Relaxed structures from a DFT study of interstitial H in amorphous In-Ga-Zn oxide (In:Ga:Zn = 4:2:3)

They can include metastable forms and reference structures, such as a clean host or a free molecule. Learned potentials proposed many of the starting structures, and made any amorphous part.

A periodic cell (Ga16HIn32O96Zn24, charge +1), relaxed in HSE06:
169
Lattice="12.9054 0 0 0 12.9054 0 0 0 12.9054" pbc="T T T"
Zn 9.158 3.626 0.005
O 9.492 1.626 0.072
O 11.116 4.108 0.119
Ga 11.332 5.936 0.111
O 11.144 8.919 0.07
O 11.779 11.947 0.084
O 0.207 6.569 0.448
O 8.582 10.493 0.38
O 2.528 4.287 0.615
In 0.263 8.741 0.733
In 11.321 0.939 0.835
In 9.001 8.361 0.764
In 6.359 10.452 0.81
O 6.65 1.058 0.905
O 5.176 6.244 0.967
O 0.559 1.301 1.068
O 6.943 8.394 1.137
Zn 6.227 2.961 1.163
O 9.962 6.543 1.174
O 3.466 1.834 1.305
O 2.294 8.971 1.292
In 10.655 10.687 1.332
Ga 3.14 0.012 1.377
Zn 8.382 0.596 1.512
O 7.96 3.836 1.516
O 4.598 11.805 1.47
Zn 1.657 2.866 1.558
Zn 3.887 5.035 1.897
O 9.967 12.52 2.039
O 12.588 10.162 2.153
In 6.334 6.989 2.518
O 5.211 3.778 2.641
Zn 0.806 6.133 2.594
O 9.639 9.218 2.631
O 6.895 11.189 2.732
O 12.031 5.335 2.79
O 2.7 6.178 2.925
O 11.525 1.709 3.006
Zn 2.446 8.325 3.046
Ga 8.468 3.284 3.124
O 2.446 12.901 3.12
Zn 4.215 2.121 3.178
In 10.155 6.221 3.249
Ga 5.334 12.05 3.162
In 0.566 0.879 3.337
O 8.584 1.438 3.401
O 1.154 3.019 3.432
O 8.112 6.495 3.492
O 0.547 7.867 3.584
In 11.956 3.583 3.833
In 8.123 9.899 3.824
O 5.502 0.809 3.876
Ga 12.846 10.381 3.906
In 10.248 0.182 4.015
O 9.866 4.145 3.971
O 6.326 8.626 4.004
O 12.231 12.142 4.107
O 4.184 11.161 4.283
O 5.453 6.004 4.395
O 7.276 3.405 4.597
Zn 7.1 1.38 4.691
Ga 5.503 4.138 4.688
Zn 3.521 6.416 4.745
O 3.88 3.168 4.813
O 3.228 8.355 4.816
O 9.097 11.474 4.945
Ga 2.735 12.219 4.907
Ga 12.476 7.726 5.115
O 11.799 9.452 5.101
O 11.015 6.617 5.217
O 1.382 10.806 5.177
In 7.226 7.117 5.288
In 4.945 9.508 5.266
O 1.294 0.763 5.36
In 1.972 3.601 5.43
O 12.816 3.756 5.729
Zn 8.863 4.052 5.706
O 8.505 8.784 5.757
O 10.9 0.673 5.939
O 2.517 5.516 6.101
In 10.141 10.053 6.26
O 6.387 10.801 6.337
In 12.649 12.401 6.25
O 8.324 5.726 6.464
In 2.123 9.304 6.501
Zn 7.886 12.047 6.484
O 3.492 12.731 6.547
O 7.963 1.128 6.61
O 5.824 4.077 6.636
O 0.674 7.749 6.667
O 10.025 3.2 6.953
Zn 2.083 1.191 7.136
In 9.984 6.727 7.073
O 6.29 7.596 7.116
O 3.989 9.785 7.094
Ga 9.824 1.407 7.191
Zn 4.816 11.534 7.342
Zn 6.961 2.587 7.528
Ga 1.692 6.346 7.508
O 11.573 11.06 7.471
O 2.518 3.015 7.63
In 11.918 3.849 7.563
O 10.563 8.496 7.685
In 7.263 9.382 7.677
O 8.766 10.867 7.795
Zn 4.349 3.594 7.862
O 0.753 0.012 7.992
In 6.692 5.646 7.971
H 3.42 0.13 8.084
O 0.582 5.185 8.413
In 12.258 9.251 8.502
O 1.334 9.873 8.46
O 10.864 5.481 8.558
O 2.813 7.139 8.722
O 10.385 0.747 8.812
O 5.497 2.161 8.785
O 7.788 3.893 8.791
O 3.191 0.398 9.02
O 12.669 2.624 9.017
Zn 10.223 11.544 8.978
O 5.556 11.927 9.088
O 5.2 4.872 9.211
O 8.155 6.695 9.194
Zn 12.364 0.762 9.358
In 1.89 11.684 9.39
Ga 4.949 0.635 9.632
In 1.565 3.404 9.591
Ga 12.281 5.986 9.784
O 0.044 7.676 9.789
O 6.875 9.444 9.797
In 9.244 5.025 9.992
Zn 3.95 6.088 10.016
In 2.01 8.527 10.136
O 11.196 10.001 10.144
In 6.496 3.373 10.402
O 3.211 10.371 10.442
O 10.18 3.241 10.529
Ga 7.329 7.739 10.479
Zn 5.217 10.55 10.514
O 0.426 12.422 10.635
O 2.927 4.458 10.736
O 9.457 12.089 10.677
In 9.49 1.233 10.827
O 7.408 1.507 10.862
O 0.123 4.662 10.988
Zn 10.746 8.355 11.11
O 10.882 6.348 11.163
O 5.87 6.904 11.177
In 8.29 10.584 11.229
O 1.864 2.021 11.299
O 4.737 1.049 11.406
Ga 11.772 3.329 11.456
O 2.965 7.175 11.54
O 8.727 8.434 11.477
Zn 12.291 10.914 11.485
O 7.941 4.646 11.633
O 12.032 1.542 11.69
O 0.966 9.597 11.804
O 6.492 11.607 11.853
Ga 6.389 0.547 12.095
Ga 0.882 0.652 12.12
In 1.721 5.604 12.148
In 3.578 2.784 12.161
O 5.483 3.635 12.293
Zn 6.342 5.453 12.449
O 4.802 9.602 12.501
Zn 4.654 7.698 12.571
In 2.829 10.321 12.647
O 2.2 12.3 12.854

A periodic cell (Ga16HIn32O96Zn24, charge +1), relaxed in r2SCAN:
169
Lattice="12.9054 0 0 0 12.9054 0 0 0 12.9054" pbc="T T T"
O 9.448 1.623 0.091
O 11.152 4.048 0.114
Ga 11.367 5.881 0.134
O 11.18 8.895 0.105
O 11.814 11.969 0.092
O 8.644 10.474 0.356
O 0.234 6.546 0.453
O 2.546 4.284 0.634
In 9.027 8.335 0.744
In 0.293 8.716 0.816
In 6.404 10.448 0.754
O 6.648 1.035 0.881
In 11.298 0.967 0.854
O 5.156 6.232 0.947
O 0.54 1.283 1.09
Zn 6.25 2.929 1.142
O 9.936 6.485 1.125
O 6.952 8.383 1.093
O 3.452 1.819 1.333
O 2.349 8.943 1.33
In 10.687 10.68 1.331
O 4.613 11.792 1.428
Ga 3.146 12.902 1.385
Zn 8.354 0.523 1.524
Zn 1.611 2.868 1.507
O 7.953 3.861 1.487
Zn 3.888 5.016 1.911
O 9.971 12.503 2.053
O 12.625 10.222 2.186
In 6.307 7.011 2.501
O 5.233 3.758 2.612
Zn 0.832 6.074 2.58
O 9.675 9.158 2.644
O 7.012 11.253 2.641
O 12.011 5.361 2.717
O 11.502 1.734 3.017
O 2.709 6.143 2.96
Ga 8.469 3.292 3.094
Zn 2.488 8.307 3.09
Ga 5.413 12.018 3.101
Zn 4.2 2.104 3.178
In 10.147 6.27 3.215
O 2.448 12.885 3.156
In 0.581 0.934 3.388
O 8.552 1.44 3.376
O 1.127 3.074 3.374
O 8.095 6.472 3.456
O 0.552 7.843 3.512
In 11.946 3.633 3.827
In 8.148 9.913 3.806
O 5.493 0.773 3.851
Ga 12.883 10.449 3.941
In 10.235 0.222 4.02
O 9.853 4.17 3.955
O 6.355 8.653 3.978
O 4.295 10.972 4.127
O 12.266 12.206 4.2
O 5.441 6.023 4.354
O 7.278 3.408 4.581
Ga 5.508 4.147 4.593
Zn 7.075 1.38 4.677
O 3.865 3.191 4.773
Zn 3.488 6.324 4.777
Ga 2.902 12.018 4.763
O 3.235 8.273 4.876
O 9.086 11.506 4.942
Ga 12.487 7.724 5.055
O 11.861 9.475 5.129
O 1.471 10.792 5.113
O 10.996 6.656 5.179
In 7.254 7.127 5.255
In 4.982 9.417 5.352
O 1.171 1.18 5.473
In 1.897 3.291 5.474
O 12.811 3.971 5.713
Zn 8.863 4.078 5.682
O 8.529 8.802 5.764
O 10.817 0.765 5.948
O 2.724 5.369 6.289
In 10.165 10.105 6.254
In 12.624 12.619 6.298
O 3.551 12.718 6.307
O 6.358 10.839 6.352
O 8.326 5.747 6.463
In 2.102 9.283 6.519
Zn 7.845 12.094 6.473
O 7.889 1.185 6.618
O 5.791 4.161 6.559
O 0.705 7.669 6.595
O 9.988 3.27 6.987
O 6.244 7.662 7.047
In 10.006 6.762 7.06
O 3.952 9.838 7.114
Ga 9.742 1.48 7.219
Zn 2.386 0.997 7.293
Zn 4.737 11.615 7.344
Zn 6.847 2.689 7.433
Zn 4.04 4.337 7.43
Ga 1.687 6.33 7.516
O 11.561 11.145 7.484
In 11.93 3.851 7.565
O 2.645 2.959 7.671
O 10.557 8.547 7.69
In 7.28 9.425 7.674
O 8.761 10.937 7.787
O 0.76 0.027 8.008
In 6.692 5.707 7.953
H 4.558 2.384 8.402
O 0.608 5.162 8.43
In 12.226 9.325 8.542
O 1.318 9.877 8.463
O 10.877 5.507 8.553
O 5.41 2.049 8.745
O 2.805 7.155 8.719
O 10.378 0.809 8.807
O 7.705 3.898 8.774
Zn 10.223 11.632 8.951
O 3.045 0.523 9.141
O 12.658 2.634 9.065
O 5.102 4.923 9.065
O 5.501 11.876 9.096
O 8.162 6.72 9.161
Zn 12.379 0.755 9.389
In 1.943 11.712 9.379
In 1.637 3.306 9.584
Ga 4.749 0.497 9.69
Ga 12.304 5.976 9.787
O 0.013 7.694 9.797
O 6.894 9.432 9.797
In 9.255 5.053 9.984
Zn 3.95 6.102 10.043
In 1.99 8.533 10.149
O 11.148 10.001 10.202
In 6.478 3.397 10.411
O 10.18 3.273 10.521
Ga 7.337 7.727 10.486
O 3.216 10.348 10.456
Zn 5.231 10.487 10.515
O 0.418 12.387 10.64
O 2.968 4.426 10.744
O 9.488 12.119 10.669
In 9.514 1.262 10.837
O 7.409 1.536 10.809
O 0.149 4.657 10.985
Zn 10.814 8.311 11.134
O 10.898 6.316 11.177
O 5.871 6.867 11.153
In 8.371 10.557 11.189
O 4.752 1.047 11.437
O 1.784 2.052 11.414
Ga 11.809 3.311 11.409
O 2.982 7.168 11.537
O 8.761 8.396 11.461
Zn 12.301 10.892 11.508
O 7.943 4.664 11.626
O 11.973 1.506 11.661
O 6.548 11.599 11.809
O 0.964 9.574 11.852
Ga 6.434 0.54 12.049
Ga 0.839 0.597 12.146
In 1.736 5.58 12.138
In 3.574 2.761 12.186
O 5.487 3.64 12.29
Zn 6.371 5.453 12.489
O 4.838 9.583 12.46
Zn 4.66 7.685 12.562
In 2.849 10.304 12.662
Zn 9.179 3.634 12.902
O 2.19 12.282 12.874

A periodic cell (Ga16HIn32O96Zn24, charge +1), relaxed in HSE06:
169
Lattice="12.9054 0 0 0 12.9054 0 0 0 12.9054" pbc="T T T"
Zn 9.186 3.628 0
O 9.493 1.62 0.076
O 11.142 4.083 0.099
Ga 11.358 5.912 0.112
O 11.17 8.905 0.101
O 11.77 11.954 0.079
O 0.226 6.558 0.448
O 8.622 10.484 0.354
O 2.54 4.286 0.626
In 11.327 0.946 0.845
In 9.022 8.354 0.753
In 0.275 8.734 0.814
In 6.389 10.443 0.766
O 6.673 1.048 0.869
O 5.177 6.244 0.968
O 0.549 1.274 1.083
Zn 6.256 2.938 1.143
O 9.955 6.52 1.139
O 6.958 8.39 1.112
O 3.451 1.82 1.334
O 2.316 8.968 1.327
In 10.668 10.687 1.331
Ga 3.142 -0.001 1.391
O 4.623 11.824 1.437
Zn 8.388 0.561 1.51
Zn 1.626 2.858 1.521
O 7.972 3.839 1.5
Zn 3.892 5.028 1.906
O 9.992 12.518 2.057
O 12.597 10.224 2.189
In 6.328 7.016 2.514
O 5.232 3.756 2.617
Zn 0.818 6.085 2.567
O 9.657 9.202 2.627
O 12.013 5.335 2.737
O 6.992 11.225 2.651
O 11.526 1.727 3.028
O 2.702 6.144 2.956
Ga 8.479 3.284 3.11
Zn 2.471 8.297 3.08
Ga 5.42 12.034 3.101
Zn 4.212 2.108 3.19
In 10.153 6.23 3.214
O 2.439 12.887 3.162
In 0.588 0.936 3.412
O 8.568 1.439 3.385
O 1.136 3.059 3.386
O 8.113 6.485 3.469
O 0.538 7.84 3.499
In 11.96 3.618 3.839
In 8.147 9.916 3.81
O 5.506 0.777 3.861
Ga 12.872 10.454 3.939
In 10.245 0.218 4.019
O 9.864 4.155 3.964
O 6.362 8.642 3.994
O 4.304 10.983 4.118
O 12.279 12.212 4.225
O 5.458 6.021 4.356
O 7.286 3.409 4.585
Ga 5.517 4.152 4.595
Zn 7.091 1.387 4.683
O 3.865 3.208 4.78
Zn 3.494 6.327 4.77
Ga 2.896 11.996 4.753
O 3.249 8.275 4.857
O 9.092 11.504 4.939
Ga 12.486 7.73 5.045
O 11.854 9.472 5.117
O 1.487 10.752 5.075
O 11.002 6.656 5.168
In 7.271 7.133 5.267
In 4.978 9.431 5.324
O 1.154 1.194 5.492
In 1.903 3.287 5.483
O 12.818 3.952 5.719
Zn 8.874 4.085 5.691
O 8.525 8.818 5.745
O 10.799 0.762 5.948
In 10.162 10.091 6.245
O 2.726 5.37 6.291
In 12.595 12.64 6.314
O 3.525 12.689 6.303
O 6.351 10.831 6.36
O 8.346 5.758 6.474
In 2.108 9.277 6.5
Zn 7.856 12.074 6.474
O 7.889 1.176 6.632
O 5.808 4.156 6.561
O 0.728 7.665 6.563
O 10.003 3.262 6.99
In 10.038 6.745 7.05
O 6.289 7.642 7.069
O 3.956 9.811 7.086
Ga 9.739 1.479 7.228
Zn 2.372 0.981 7.294
Zn 4.721 11.595 7.346
Zn 4.051 4.34 7.42
Zn 6.827 2.674 7.453
Ga 1.685 6.332 7.509
O 11.55 11.136 7.463
In 11.937 3.85 7.565
O 2.657 2.954 7.684
O 10.586 8.528 7.66
In 7.265 9.424 7.671
O 8.759 10.904 7.778
O 0.74 0.011 8.013
In 6.709 5.696 7.962
H 4.542 2.386 8.429
O 0.6 5.173 8.422
O 1.315 9.872 8.444
In 12.225 9.336 8.53
O 10.875 5.497 8.552
O 2.79 7.154 8.722
O 10.379 0.802 8.812
O 5.391 2.048 8.763
O 7.701 3.885 8.786
Zn 10.208 11.615 8.946
O 12.68 2.643 9.046
O 3.04 0.476 9.125
O 5.11 4.933 9.058
O 5.477 11.872 9.105
O 8.158 6.691 9.196
Zn 12.388 0.772 9.403
In 1.923 11.694 9.377
In 1.639 3.324 9.578
Ga 4.731 0.491 9.695
Ga 12.3 5.986 9.781
O 0.013 7.698 9.767
O 6.89 9.429 9.792
In 9.256 5.038 9.987
Zn 3.936 6.098 10.031
In 1.977 8.525 10.142
O 11.161 10.015 10.18
In 6.495 3.386 10.424
O 10.182 3.262 10.52
Ga 7.339 7.733 10.487
O 3.193 10.329 10.456
Zn 5.214 10.481 10.519
O 9.435 12.118 10.645
O 2.952 4.435 10.744
O 0.435 12.395 10.652
In 9.505 1.253 10.832
O 7.411 1.533 10.825
O 0.14 4.671 10.983
Zn 10.791 8.339 11.131
O 10.895 6.336 11.164
O 5.878 6.883 11.169
In 8.337 10.57 11.204
O 4.752 1.06 11.433
O 1.821 2.055 11.391
Ga 11.802 3.323 11.418
O 2.964 7.165 11.537
O 8.748 8.421 11.469
Zn 12.31 10.898 11.504
O 7.945 4.65 11.624
O 12.011 1.526 11.663
O 0.954 9.565 11.847
O 6.524 11.596 11.825
Ga 6.42 0.536 12.053
Ga 0.875 0.62 12.135
In 1.727 5.581 12.139
In 3.578 2.777 12.188
O 5.486 3.645 12.28
Zn 6.367 5.461 12.477
O 4.814 9.59 12.485
Zn 4.651 7.685 12.562
In 2.825 10.297 12.653
O 2.198 12.277 12.879

A periodic cell (Ga16HIn32O96Zn24, charge +1), relaxed in r2SCAN:
169
Lattice="12.9054 0 0 0 12.9054 0 0 0 12.9054" pbc="T T T"
O 9.454 1.611 0.073
O 11.145 4.059 0.1
Ga 11.349 5.892 0.117
O 11.163 8.902 0.08
O 11.799 11.953 0.084
O 8.62 10.462 0.345
O 0.203 6.586 0.448
O 2.49 4.335 0.642
In 9.019 8.32 0.723
In 11.319 0.955 0.839
In 0.28 8.75 0.788
In 6.4 10.409 0.76
O 6.628 1.012 0.872
O 5.146 6.202 0.926
O 0.594 1.251 1.072
O 9.926 6.48 1.124
O 6.948 8.342 1.078
Zn 6.219 2.913 1.151
O 3.456 1.855 1.321
O 2.321 9.001 1.336
In 10.662 10.676 1.323
Ga 3.139 0.03 1.399
O 4.602 11.815 1.42
Zn 8.361 0.56 1.517
Zn 1.602 2.879 1.528
O 7.934 3.831 1.468
Zn 3.876 5.022 1.934
O 9.961 12.505 2.041
O 12.6 10.222 2.177
In 6.303 6.968 2.489
O 5.217 3.766 2.614
Zn 0.821 6.101 2.604
O 9.659 9.142 2.628
O 6.992 11.219 2.638
O 12.01 5.371 2.725
O 2.706 6.196 2.918
O 11.511 1.731 2.983
Ga 8.442 3.311 3.095
Zn 2.477 8.331 3.084
Ga 5.407 12.01 3.095
O 2.427 12.872 3.139
Zn 4.209 2.114 3.186
In 10.146 6.28 3.219
In 0.583 0.952 3.412
O 8.553 1.452 3.37
O 1.121 3.09 3.382
O 8.086 6.445 3.45
O 0.551 7.865 3.546
O 5.5 0.767 3.835
In 11.928 3.632 3.821
In 8.142 9.894 3.805
Ga 12.874 10.441 3.932
In 10.237 0.217 4.006
O 9.838 4.173 3.95
O 6.347 8.628 3.958
O 4.28 10.975 4.124
O 12.267 12.205 4.179
O 5.423 6.003 4.371
O 7.256 3.409 4.586
Zn 7.075 1.382 4.674
Ga 5.475 4.134 4.677
O 3.87 3.144 4.801
Zn 3.466 6.328 4.769
Ga 2.889 12.026 4.764
O 3.226 8.286 4.87
O 9.085 11.493 4.926
Ga 12.481 7.734 5.084
O 11.838 9.48 5.116
O 1.455 10.801 5.124
O 10.99 6.661 5.186
In 7.236 7.111 5.243
In 4.978 9.405 5.333
O 1.189 1.167 5.471
In 1.9 3.372 5.501
O 12.754 3.904 5.718
Zn 8.85 4.064 5.686
O 8.53 8.778 5.76
O 10.835 0.744 5.933
O 2.529 5.383 6.124
In 10.161 10.105 6.25
O 6.37 10.813 6.316
In 12.647 12.598 6.283
O 3.548 12.72 6.306
O 8.311 5.739 6.447
In 2.108 9.28 6.52
Zn 7.847 12.074 6.461
O 7.912 1.152 6.601
O 5.795 4.103 6.622
O 0.663 7.715 6.65
O 9.973 3.244 6.981
O 6.229 7.653 7.034
In 9.973 6.775 7.054
O 3.962 9.831 7.11
Ga 9.761 1.451 7.203
Zn 2.375 1.015 7.283
Zn 4.752 11.602 7.3
Zn 6.927 2.629 7.495
Ga 1.697 6.3 7.468
O 11.572 11.139 7.47
In 11.9 3.854 7.57
O 2.523 2.978 7.667
O 10.546 8.549 7.698
In 7.283 9.404 7.655
Zn 4.298 3.67 7.832
O 8.761 10.923 7.781
In 6.667 5.689 7.931
O 0.752 0.044 8.014
O 0.586 5.181 8.428
O 10.86 5.518 8.545
In 12.243 9.313 8.509
O 1.331 9.896 8.47
O 2.789 7.152 8.692
O 10.377 0.795 8.808
O 5.469 2.208 8.793
O 7.775 3.924 8.761
Zn 10.231 11.611 8.951
O 5.558 11.933 9.029
O 3.078 0.523 9.12
O 12.594 2.672 9.13
O 8.142 6.735 9.133
O 5.175 4.915 9.181
Ga 4.837 0.631 9.436
Zn 12.377 0.767 9.374
In 1.962 11.732 9.368
In 1.585 3.379 9.579
Ga 12.29 5.999 9.773
O -0.001 7.718 9.835
O 6.875 9.439 9.778
In 9.243 5.067 9.974
Zn 3.941 6.13 9.998
In 1.999 8.554 10.126
O 11.165 10.027 10.172
In 6.489 3.417 10.367
O 3.251 10.37 10.441
Zn 5.238 10.531 10.445
O 10.137 3.265 10.548
Ga 7.323 7.73 10.466
O 0.444 12.421 10.641
O 2.931 4.501 10.74
O 9.452 12.118 10.656
In 9.477 1.257 10.823
O 7.353 1.511 10.829
O 0.133 4.688 10.99
Zn 10.822 8.332 11.105
O 10.874 6.326 11.162
O 5.868 6.879 11.158
In 8.362 10.539 11.175
O 4.671 0.881 11.41
O 1.846 2.081 11.366
Ga 11.792 3.321 11.384
O 8.758 8.398 11.434
O 2.977 7.212 11.525
Zn 12.307 10.924 11.48
O 7.926 4.661 11.62
H 3.949 0.282 11.713
O 12.015 1.532 11.687
O 0.982 9.623 11.839
O 6.523 11.561 11.794
Ga 6.467 0.478 12.056
Ga 0.877 0.656 12.112
In 1.701 5.659 12.137
In 3.521 2.929 12.207
O 5.481 3.572 12.269
Zn 6.356 5.435 12.468
O 4.832 9.576 12.485
Zn 4.668 7.682 12.558
In 2.868 10.317 12.656
O 2.39 12.395 12.715
Zn 9.177 3.629 12.889

A periodic cell (Ga16HIn32O96Zn24, charge +1), relaxed in HSE06:
169
Lattice="12.9054 0 0 0 12.9054 0 0 0 12.9054" pbc="T T T"
O 9.5 1.609 0.058
O 11.13 4.097 0.089
Ga 11.338 5.925 0.098
O 11.156 8.915 0.076
O 11.759 11.944 0.069
O 8.6 10.474 0.342
O 0.195 6.602 0.442
O 2.479 4.342 0.636
In 9.017 8.342 0.734
In 11.35 0.939 0.833
In 0.263 8.771 0.784
In 6.389 10.402 0.77
O 6.655 1.02 0.858
O 5.171 6.214 0.949
O 0.608 1.242 1.065
Zn 6.221 2.917 1.15
O 9.945 6.518 1.14
O 6.959 8.348 1.1
O 3.453 1.862 1.322
O 2.288 9.029 1.332
In 10.645 10.686 1.321
Ga 3.134 0.038 1.402
O 4.61 11.851 1.426
Zn 8.396 0.598 1.504
Zn 1.616 2.871 1.546
O 7.948 3.808 1.482
Zn 3.883 5.034 1.932
O 9.984 12.522 2.044
O 12.574 10.228 2.178
In 6.327 6.973 2.503
O 5.215 3.762 2.617
Zn 0.807 6.111 2.592
O 9.643 9.192 2.612
O 6.97 11.189 2.646
O 12.012 5.344 2.743
O 2.7 6.196 2.914
O 11.537 1.725 2.992
Ga 8.447 3.303 3.111
Zn 2.46 8.321 3.072
Ga 5.413 12.028 3.089
O 2.419 12.879 3.145
Zn 4.22 2.119 3.201
In 10.152 6.239 3.219
In 0.591 0.956 3.443
O 8.569 1.451 3.379
O 1.129 3.078 3.397
O 8.104 6.457 3.465
O 0.537 7.861 3.531
O 5.513 0.771 3.844
In 11.942 3.618 3.834
In 8.139 9.896 3.809
Ga 12.862 10.448 3.928
In 10.246 0.213 4.005
O 9.848 4.157 3.957
O 6.355 8.616 3.975
O 4.29 10.984 4.108
O 12.278 12.212 4.205
O 5.44 5.998 4.378
O 7.262 3.409 4.593
Zn 7.09 1.387 4.681
Ga 5.482 4.138 4.688
Ga 2.884 11.999 4.748
O 3.871 3.162 4.809
Zn 3.467 6.332 4.762
O 3.237 8.288 4.851
O 9.092 11.489 4.922
Ga 12.48 7.741 5.073
O 11.831 9.479 5.103
O 1.47 10.762 5.082
O 10.995 6.664 5.174
In 7.25 7.114 5.257
In 4.972 9.418 5.301
O 1.16 1.189 5.496
In 1.905 3.379 5.516
O 12.758 3.898 5.724
Zn 8.861 4.071 5.694
O 8.524 8.792 5.744
O 10.815 0.743 5.931
O 2.525 5.386 6.122
In 10.158 10.089 6.241
O 6.362 10.803 6.319
In 12.616 12.621 6.299
O 3.521 12.696 6.292
O 8.332 5.749 6.459
In 2.11 9.275 6.499
Zn 7.857 12.052 6.46
O 7.913 1.14 6.615
O 5.812 4.095 6.633
O 0.685 7.714 6.619
O 9.986 3.237 6.984
In 10.006 6.758 7.045
O 6.272 7.626 7.06
O 3.962 9.809 7.077
Ga 9.758 1.451 7.211
Zn 2.357 1 7.279
Zn 4.734 11.587 7.291
O 11.559 11.131 7.45
Zn 6.917 2.609 7.517
Ga 1.692 6.303 7.462
In 11.906 3.854 7.57
In 7.267 9.401 7.648
O 2.533 2.975 7.679
O 10.578 8.53 7.667
Zn 4.313 3.666 7.844
O 8.758 10.889 7.771
In 6.687 5.673 7.944
O 0.735 0.021 8.017
O 0.579 5.189 8.422
O 10.858 5.508 8.546
In 12.241 9.328 8.504
O 1.329 9.891 8.455
O 2.778 7.148 8.694
O 10.378 0.789 8.812
O 5.465 2.198 8.819
O 7.776 3.907 8.773
Zn 10.211 11.598 8.944
O 5.538 11.931 9.022
O 3.073 0.479 9.097
O 12.616 2.676 9.105
O 5.191 4.915 9.192
O 8.14 6.704 9.171
Ga 4.817 0.621 9.443
Zn 12.386 0.781 9.383
In 1.944 11.715 9.369
In 1.583 3.394 9.574
Ga 12.284 6.008 9.767
O 0 7.722 9.805
O 6.872 9.434 9.77
In 9.242 5.047 9.976
Zn 3.929 6.124 9.989
In 1.988 8.546 10.118
O 11.174 10.041 10.155
In 6.494 3.406 10.374
O 3.236 10.352 10.439
Zn 5.228 10.53 10.435
O 10.145 3.252 10.544
Ga 7.324 7.734 10.467
O 9.399 12.119 10.631
O 2.91 4.511 10.74
O 0.46 12.431 10.652
In 9.467 1.25 10.818
O 7.357 1.511 10.847
O 0.123 4.7 10.988
Zn 10.799 8.356 11.103
O 10.872 6.346 11.151
O 5.874 6.894 11.174
In 8.333 10.549 11.188
O 1.888 2.082 11.342
O 4.67 0.867 11.406
Ga 11.784 3.336 11.401
O 8.744 8.422 11.442
O 2.958 7.21 11.526
Zn 12.317 10.93 11.478
O 7.925 4.642 11.617
H 3.95 0.284 11.725
O 12.057 1.558 11.697
O 0.976 9.618 11.832
O 6.502 11.553 11.802
Ga 6.457 0.47 12.057
Ga 0.91 0.679 12.103
In 1.688 5.664 12.138
In 3.515 2.956 12.211
O 5.471 3.575 12.261
Zn 6.352 5.441 12.456
O 4.808 9.579 12.522
Zn 4.658 7.681 12.56
In 2.85 10.314 12.646
O 2.4 12.39 12.718
Zn 9.178 3.623 12.893
